CsMg4P3 (P4/mmm)

This crystal was modelled from CsBe4P3 (P4/mmm; itself a constructed crystal) by replacing Be by Mg.

How was it computed?
The geometry is from r2SCAN (VASP, 450 eV cutoff) under symmetry constraints. Single-point runs followed with the hybrid HSE06 (VASP).

Computing times, on virtual CPUs of a shared Intel Xeon server
Method | k-points | One run
r2SCAN (VASP) | 7×7×3 | 84 s on 1 CPU
DD-r2SCANH (VASP) | 4×4×2 | 7.2 min on 1 CPU
HSE06 (VASP) | 4×4×2 | 5.3 min on 1 CPU
One run is the wall time to compute the 8-atom cell from scratch, at fixed geometry with those k-points, plus any analysis of its bands, orbitals and charges, which differs between methods. One run of DD-r2SCANH (VASP) leaves out the run for its permittivity.

The formation energy's elemental references include orthorhombic P. For the thermal conductivity, force constants were fitted to randomly displaced supercells, with k-meshes of their own, for the phonons' Boltzmann equation with three-phonon, four-phonon and isotope scattering. The crystal is perfect, ordered and at its 0 K volume, and conduction and scattering by electrons are left out. With r2SCAN or PBEsol, half of about 90 measured crystals came within a fifth and nine in ten within a factor of 2, not counting the softest and most anharmonic, for which no value is given. Heat that tunnels between modes is added, by Wigner's formula. Where no program gave Born charges under r2SCAN, PBEsol's were used, which in eleven tests changed a value by up to 4%. A learned potential lacks long-range dipole forces, and is typically 10 to 25% from DFT.

Where are the atoms?
data_CsMg4P3
_symmetry_space_group_name_H-M 'P4/mmm'
_symmetry_Int_Tables_number 123
_cell_length_a 4.365
_cell_length_b 4.365
_cell_length_c 10.567
_cell_angle_alpha 90
_cell_angle_beta 90
_cell_angle_gamma 90
loop_
_atom_site_label
_atom_site_fract_x
_atom_site_fract_y
_atom_site_fract_z
Mg1 0 0.5 0.3463
P1 0 0 0.5
P2 0.5 0.5 0.2286
Cs1 0 0 0

What is known of its stability?
At 0 K, r2SCAN finds no imaginary vibration at the zone centre.

What does the calculation predict?
Band gap (eV): r2SCAN gives 1.75, HSE06 gives 2.07
Formation energy (eV/atom): r2SCAN gives −0.813
Volume per atom (Å³): r2SCAN gives 25.17
Mean lattice thermal conductivity at 300 K (W/(m K)): r2SCAN gives 3.52

In r2SCAN the gap is indirect; the valence edge is mainly P p; the conduction edge is mainly Mg p and P s.